Relaxed crystal structures

LiSiAsTe (Pca21), relaxed in r2SCAN:
{"group": "Pca2_1", "cell": {"a": 6.797, "b": 9.395, "c": 6.306}, "sites": [["Li", "4a", 0.0858, 0.6455, 0.966], ["Si", "4a", 0.0966, 0.1037, -0.0033], ["As", "4a", 0.0717, 0.1024, 0.3762], ["Te", "4a", 0.0144, 0.6544, 0.3992]]}

CsSiAsTe (P-1), relaxed in r2SCAN:
{"group": "P-1", "cell": {"a": 7.627, "b": 7.831, "c": 6.382, "alpha": 104.39, "beta": 100.08, "gamma": 119.99}, "sites": [["Cs", "2i", 0.6654, 0.3972, 0.2428], ["Si", "2i", 0.0011, -0.0015, 0.2182], ["As", "2i", 0.0909, 0.2832, 0.1081], ["Te", "2i", 0.7319, 0.9673, 0.4296]]}

CsSiAsTe (C2/c), relaxed in r2SCAN:
{"group": "C2/c", "cell": {"a": 11.371, "b": 11.371, "c": 17.674, "beta": 99.18}, "sites": [["Cs", "8f", 0.4653, 0.1876, 0.1119], ["Cs", "8f", 0.2155, 0.0614, 0.6094], ["Si", "8f", 0.3948, 0.1914, 0.8123], ["Si", "8f", 0.1359, 0.0677, 0.3128], ["As", "4e", 0, 0.9352, 0.25], ["As", "4e", 0, 0.4413, 0.25], ["As", "8f", 0.2532, 0.1882, 0.2506], ["Te", "8f", 0.212, 0.4376, 0.0967], ["Te", "8f", 0.4599, 0.3115, 0.5844]]}

LiAlSi2As4 (I-4), relaxed in r2SCAN:
{"group": "I-4", "cell": {"a": 5.637, "c": 10.875}, "sites": [["Li", "2a", 0, 0, 0], ["Al", "2c", 0, 0.5, 0.25], ["Si", "2b", 0, 0, 0.5], ["Si", "2d", 0, 0.5, 0.75], ["As", "8g", 0.2646, 0.2476, 0.1224]]}

NaAlSi2As4 (I-4), relaxed in r2SCAN:
{"group": "I-4", "cell": {"a": 5.842, "c": 10.884}, "sites": [["Na", "2a", 0, 0, 0], ["Al", "2c", 0, 0.5, 0.25], ["Si", "2b", 0, 0, 0.5], ["Si", "2d", 0, 0.5, 0.75], ["As", "8g", 0.2814, 0.2622, 0.1291]]}

LiAlSi2As4 (Pc), relaxed in r2SCAN:
{"group": "Pn", "cell": {"a": 7.937, "b": 6.763, "c": 6.483, "beta": 89.84}, "sites": [["Li", "2a", 0.625, 0.8399, 0], ["Al", "2a", 0.8797, 0.3399, -0.0012], ["Si", "2a", 0.1281, 0.8192, -0.0018], ["Si", "2a", 0.3752, 0.3301, -0.0003], ["As", "2a", 0.6348, 0.8476, 0.3823], ["As", "2a", 0.8728, 0.3409, 0.3813], ["As", "2a", 0.1206, 0.8184, 0.3645], ["As", "2a", 0.381, 0.3205, 0.3667]]}

CsAlSi3As4 (P2), relaxed in r2SCAN:
{"group": "P2", "cell": {"a": 7.512, "b": 6.489, "c": 10.576, "beta": 90.59}, "sites": [["Cs", "1b", 0, 0.03, 0.5], ["Cs", "1d", 0.5, 0.6547, 0.5], ["Al", "2e", 0.2536, 0.5015, 0.116], ["Si", "2e", 0.0007, 0.0152, 0.1131], ["Si", "2e", 0.5021, 0.0133, 0.1133], ["Si", "2e", 0.7496, 0.498, 0.1143], ["As", "2e", 0.9958, 0.3397, 0.216], ["As", "2e", 0.5107, 0.3329, 0.219], ["As", "2e", 0.2526, 0.852, 0.2082], ["As", "2e", 0.7526, 0.8364, 0.206]]}

CsAlSi2As4 (P2), relaxed in r2SCAN:
{"group": "P2", "cell": {"a": 5.499, "b": 5.504, "c": 8.599, "beta": 108.94}, "sites": [["Cs", "1d", 0.5, 0.75, 0.5], ["Al", "1a", 0, -0.0036, 0], ["Si", "1c", 0.5, -0.0022, 0], ["Si", "1a", 0, 0.494, 0], ["As", "2e", 0.3432, 0.246, 0.1808], ["As", "2e", 0.8403, 0.7441, 0.1789]]}

Li2GaAlSi4As8 (P-4), relaxed in r2SCAN:
{"group": "P-4", "cell": {"a": 5.635, "c": 10.876}, "sites": [["Li", "2g", 0, 0.5, 0.751], ["Al", "1a", 0, 0, 0], ["Ga", "1d", 0.5, 0.5, 0.5], ["Si", "1b", 0, 0, 0.5], ["Si", "1c", 0.5, 0.5, 0], ["Si", "2g", 0, 0.5, 0.2506], ["As", "4h", 0.2648, 0.7482, 0.8725], ["As", "4h", 0.7632, 0.2462, 0.3718]]}

LiMgAlSi3As6 (Cc), relaxed in r2SCAN:
{"group": "Cc", "cell": {"a": 10.826, "b": 8.096, "c": 13.34, "beta": 113.87}, "sites": [["Li", "4a", 0, 0.8734, 0], ["Al", "4a", 0.3229, 0.122, 0.1591], ["Mg", "4a", 0.6629, 0.8684, 0.3288], ["Si", "4a", 0.4863, 0.8718, -0.0079], ["Si", "4a", 0.8358, 0.1282, 0.1622], ["Si", "4a", 0.1603, 0.8804, 0.3314], ["As", "4a", 0.2074, 0.8623, 0.1731], ["As", "4a", 0.8675, 0.6187, 0.9911], ["As", "4a", 0.533, 0.1384, 0.3311], ["As", "4a", 0.1979, 0.3878, 0.1462], ["As", "4a", 0.8809, 0.8709, 0.5057], ["As", "4a", 0.527, 0.6079, 0.3252]]}

LiAlSi2As4 (Pmn21), relaxed in r2SCAN:
{"group": "Pmn2_1", "cell": {"a": 7.713, "b": 6.936, "c": 6.49}, "sites": [["Li", "2a", 0, 0.1623, 0.5], ["Al", "2a", 0, 0.8209, -0.0052], ["Si", "4b", 0.2486, 0.3441, -0.0049], ["As", "2a", 0, 0.8236, 0.3764], ["As", "2a", 0, 0.165, 0.8806], ["As", "4b", 0.2442, 0.3422, 0.3611]]}
